Relaxed surfaces of Pt3CoCu (R3m)

Miller indices refer to the conventional cell with roughly a = 2.7 Å, c = 32.3 Å. A slab's termination, or an adsorbate's site, needn't be the most stable one. Unless it was free, the lattice is the bulk crystal's, which may come from another functional.

A (0001) slab (1 Co, 1 Cu and 3 Pt atoms, net moment 2.6 μB), relaxed in r2SCAN with the first atom held:
5
Lattice="2.7152 0 0 -1.3576 2.3514 0 0 0 22.6725" pbc="T T F"
Pt 0 1.568 11.372
Pt 0 0 7.132
Cu 1.358 0.784 9.22
Co 0 0 13.493
Pt 1.358 0.784 15.57

A (0001) slab with H added as an adsorbate (7 Co, 7 Cu, 1 H and 21 Pt atoms, net moment 18.8 μB), relaxed in r2SCAN with the first 21 atoms held:
36
Lattice="-1.3576 7.0542 0 -6.7879 2.3514 0 0 0 22.6725" pbc="T T F"
Pt -1.358 0.784 5.853
Pt -5.43 3.135 5.853
Pt -2.715 3.135 5.853
Pt -6.788 5.487 5.853
Pt -4.073 5.487 5.853
Pt -1.358 5.487 5.853
Pt -5.43 7.838 5.853
Co 0 0 7.929
Co -4.073 2.351 7.929
Co -1.358 2.351 7.929
Co -5.43 4.703 7.929
Co -2.715 4.703 7.929
Co -6.788 7.054 7.929
Co -4.073 7.054 7.929
Pt -2.715 1.568 10.051
Pt -6.788 3.919 10.051
Pt -4.073 3.919 10.051
Pt -1.358 3.919 10.051
Pt -5.43 6.27 10.051
Pt -2.715 6.27 10.051
Pt -6.788 8.622 10.051
Cu -1.367 0.788 12.22
Cu -5.432 3.132 12.195
Cu -2.715 3.125 12.22
Cu -6.792 5.489 12.195
Cu -4.07 5.487 12.195
Cu -1.358 5.487 12.191
Cu -5.423 7.843 12.22
Pt -4.111 2.371 14.33
Pt -1.324 2.374 14.33
Pt -5.431 4.703 14.267
Pt -2.716 4.722 14.276
Pt -6.806 7.045 14.276
Pt -4.073 7.012 14.331
Pt -8.13 9.396 14.276
H -2.716 1.566 15.183

A (0001) slab with H added as an adsorbate (7 Co, 7 Cu, 1 H and 21 Pt atoms, net moment 18.8 μB), relaxed in r2SCAN with the first 21 atoms held:
36
Lattice="-1.3576 7.0542 0 -6.7879 2.3514 0 0 0 22.6725" pbc="T T F"
Pt -1.358 0.784 5.853
Pt -5.43 3.135 5.853
Pt -2.715 3.135 5.853
Pt -6.788 5.487 5.853
Pt -4.073 5.487 5.853
Pt -1.358 5.487 5.853
Pt -5.43 7.838 5.853
Co 0 0 7.929
Co -4.073 2.351 7.929
Co -1.358 2.351 7.929
Co -5.43 4.703 7.929
Co -2.715 4.703 7.929
Co -6.788 7.054 7.929
Co -4.073 7.054 7.929
Pt -2.715 1.568 10.051
Pt -6.788 3.919 10.051
Pt -4.073 3.919 10.051
Pt -1.358 3.919 10.051
Pt -5.43 6.27 10.051
Pt -2.715 6.27 10.051
Pt -6.788 8.622 10.051
Cu -1.358 0.784 12.236
Cu -5.439 3.134 12.201
Cu -2.71 3.128 12.201
Cu -6.791 5.479 12.202
Cu -4.069 5.495 12.201
Cu -1.363 5.493 12.202
Cu -5.423 7.839 12.202
Pt -4.088 2.361 14.28
Pt -1.359 2.39 14.336
Pt -5.415 4.711 14.28
Pt -2.716 4.685 14.28
Pt -4.106 7.033 14.336
Pt -6.788 7.054 14.274
Pt -8.111 9.388 14.336
H -1.358 0.784 15.201

A (0001) slab with O2H added as an adsorbate (7 Co, 7 Cu, 1 H, 2 O and 21 Pt atoms, net moment 18.5 μB), relaxed in r2SCAN with the first 21 atoms held:
38
Lattice="-1.3576 7.0542 0 -6.7879 2.3514 0 0 0 22.6725" pbc="T T F"
Pt 0 0 5.882
Pt -4.073 2.351 5.882
Pt -1.358 2.351 5.882
Pt -5.43 4.703 5.882
Pt -2.715 4.703 5.882
Pt -6.788 7.054 5.882
Pt -4.073 7.054 5.882
Cu -1.358 0.784 7.97
Cu -5.43 3.135 7.97
Cu -2.715 3.135 7.97
Cu -6.788 5.487 7.97
Cu -4.073 5.487 7.97
Cu -1.358 5.487 7.97
Cu -5.43 7.838 7.97
Pt -2.715 1.568 10.122
Pt -6.788 3.919 10.122
Pt -4.073 3.919 10.122
Pt -1.358 3.919 10.122
Pt -5.43 6.27 10.122
Pt -2.715 6.27 10.122
Pt -6.788 8.622 10.122
Co -1.367 2.336 12.239
Co -4.129 2.375 12.248
Co -5.432 4.665 12.234
Co -2.719 4.73 12.242
Co -6.784 7.058 12.242
Co -6.733 2.381 12.256
Co -4.065 7.023 12.251
Pt -1.361 0.78 14.321
Pt -2.699 3.13 14.3
Pt -6.798 5.496 14.307
Pt -4.072 5.484 14.327
Pt -1.355 5.483 14.322
Pt -5.422 7.833 14.316
Pt -5.422 3.141 14.372
O -5.229 3.263 16.43
O -4.61 4.504 16.796
H -5.374 5.031 17.079

A (0001) slab with O2H added as an adsorbate (7 Co, 7 Cu, 1 H, 2 O and 21 Pt atoms, net moment 18.5 μB), relaxed in r2SCAN with the first 21 atoms held:
38
Lattice="-1.3576 7.0542 0 -6.7879 2.3514 0 0 0 22.6725" pbc="T T F"
Pt -1.358 0.784 5.853
Pt -5.43 3.135 5.853
Pt -2.715 3.135 5.853
Pt -6.788 5.487 5.853
Pt -4.073 5.487 5.853
Pt -1.358 5.487 5.853
Pt -5.43 7.838 5.853
Co 0 0 7.929
Co -4.073 2.351 7.929
Co -1.358 2.351 7.929
Co -5.43 4.703 7.929
Co -2.715 4.703 7.929
Co -6.788 7.054 7.929
Co -4.073 7.054 7.929
Pt -2.715 1.568 10.051
Pt -6.788 3.919 10.051
Pt -4.073 3.919 10.051
Pt -1.358 3.919 10.051
Pt -5.43 6.27 10.051
Pt -2.715 6.27 10.051
Pt -6.788 8.622 10.051
Cu -1.397 0.76 12.224
Cu -5.423 3.13 12.194
Cu -2.725 3.136 12.197
Cu -6.785 5.479 12.191
Cu -4.072 5.539 12.226
Cu -1.36 5.495 12.194
Cu -5.392 7.813 12.215
Pt -6.774 2.364 14.277
Pt -4.078 2.356 14.28
Pt -1.352 2.372 14.268
Pt -5.427 4.695 14.272
Pt -2.705 4.706 14.276
Pt -6.803 7.049 14.269
Pt -4.072 7.061 14.417
O -4.02 7.21 16.427
O -4.829 8.256 16.912
H -5.694 7.822 17.016
